Relaxed structures from a DFT study of a vacancy of W in WSe2 (P63/mmc); 2H polytype, at the measured lattice

They can include metastable forms, forms that only their symmetry keeps from distorting, and reference structures, such as a clean host or a free molecule. Many lattices were held, and may come from another functional. Learned potentials proposed many of the starting structures, and made any amorphous part.

A supercell with the defect (80 Se and 39 W atoms), relaxed in r2SCAN:
119
Lattice="6.564 -11.3692 0 3.282 0 12.96 -11.487 -8.5269 0" pbc="T T T"
Se -3.281 -18.948 1.571
Se -4.922 -16.105 1.567
Se -1.645 -16.103 1.572
Se -6.561 -13.263 1.567
Se -3.283 -13.262 1.57
Se -0.002 -13.264 1.574
Se 3.28 -13.266 1.574
Se -8.203 -10.425 1.567
Se -4.922 -10.422 1.566
Se -1.642 -10.423 1.574
Se 1.641 -10.422 1.574
Se 4.923 -10.42 1.573
Se -6.564 -7.581 1.571
Se -3.283 -7.58 1.574
Se 0.002 -7.579 1.573
Se 3.285 -7.577 1.57
Se -4.926 -4.738 1.574
Se -1.643 -4.739 1.573
Se 1.642 -4.736 1.566
Se 0 -1.896 1.571
W -4.921 -17.998 3.24
W -1.641 -17.999 3.24
W -6.56 -15.158 3.238
W -3.284 -15.157 3.243
W -0.003 -15.157 3.242
W -8.203 -12.318 3.237
W -4.922 -12.314 3.24
W -1.642 -12.317 3.243
W 1.64 -12.317 3.243
W 4.923 -12.317 3.24
W -9.844 -9.476 3.238
W -6.563 -9.475 3.24
W -3.283 -9.476 3.241
W 0 -9.474 3.241
W 3.283 -9.472 3.241
W -4.924 -6.632 3.242
W -1.641 -6.632 3.242
W 1.643 -6.63 3.24
W -3.283 -3.791 3.242
W 0.001 -3.791 3.239
Se -3.281 -18.95 4.907
Se -4.921 -16.106 4.914
Se -1.645 -16.104 4.912
Se -6.56 -13.263 4.909
Se -3.283 -13.262 4.913
Se -0.002 -13.263 4.916
Se 3.282 -13.265 4.91
Se -8.203 -10.424 4.906
Se -4.923 -10.422 4.913
Se -1.641 -10.424 4.912
Se 1.641 -10.421 4.91
Se 4.925 -10.422 4.908
Se -6.565 -7.579 4.908
Se -3.283 -7.582 4.91
Se 0.001 -7.579 4.91
Se 3.286 -7.576 4.909
Se -4.927 -4.737 4.911
Se -1.641 -4.737 4.91
Se 1.643 -4.737 4.908
Se 0.001 -1.896 4.907
Se 1.706 -12.295 8.046
Se 0.038 -9.463 8.043
Se 6.558 -9.526 8.044
Se -6.606 -9.44 8.026
Se -4.925 -6.63 8.048
Se -1.643 -6.636 8.042
Se 1.662 -6.623 8.036
Se -0.017 -3.79 8.043
Se 3.27 -3.775 8.033
Se 1.628 -0.952 8.048
Se -1.654 -18.003 8.052
Se 3.267 -15.16 8.056
Se -3.333 -15.15 8.114
Se -0.044 -15.144 8.09
Se -4.92 -12.26 8.053
Se -1.582 -12.338 8.084
Se 4.928 -12.324 8.057
Se -3.256 -9.513 8.066
Se 3.312 -9.462 8.053
Se 4.959 -6.6 8.071
W 1.629 -16.108 9.726
W 3.301 -13.269 9.733
W 0.049 -13.198 9.691
W -4.984 -10.427 9.658
W 1.674 -10.405 9.724
W 4.929 -10.433 9.734
W 8.205 -10.436 9.727
W -6.562 -7.581 9.719
W -3.283 -7.591 9.713
W 0.02 -7.558 9.708
W 3.304 -7.564 9.717
W 6.594 -7.636 9.688
W -1.651 -4.743 9.717
W 1.629 -4.732 9.706
W 4.888 -4.683 9.75
W -0.003 -1.904 9.724
W 3.272 -1.892 9.713
W -1.677 -16.159 9.777
W -1.557 -10.413 9.754
Se -4.936 -12.37 11.32
Se -1.629 -18.057 11.412
Se -3.231 -15.181 11.38
Se 3.275 -15.169 11.397
Se -0.021 -15.123 11.374
Se -1.622 -12.251 11.366
Se 1.669 -12.294 11.403
Se 4.934 -12.325 11.406
Se -6.568 -9.488 11.387
Se -3.29 -9.519 11.35
Se 3.305 -9.453 11.398
Se 6.576 -9.488 11.407
Se 0.055 -9.424 11.396
Se -4.919 -6.639 11.39
Se -1.64 -6.643 11.38
Se 1.659 -6.614 11.382
Se 4.968 -6.617 11.366
Se -0.012 -3.8 11.388
Se 3.233 -3.774 11.395
Se 1.637 -0.961 11.395
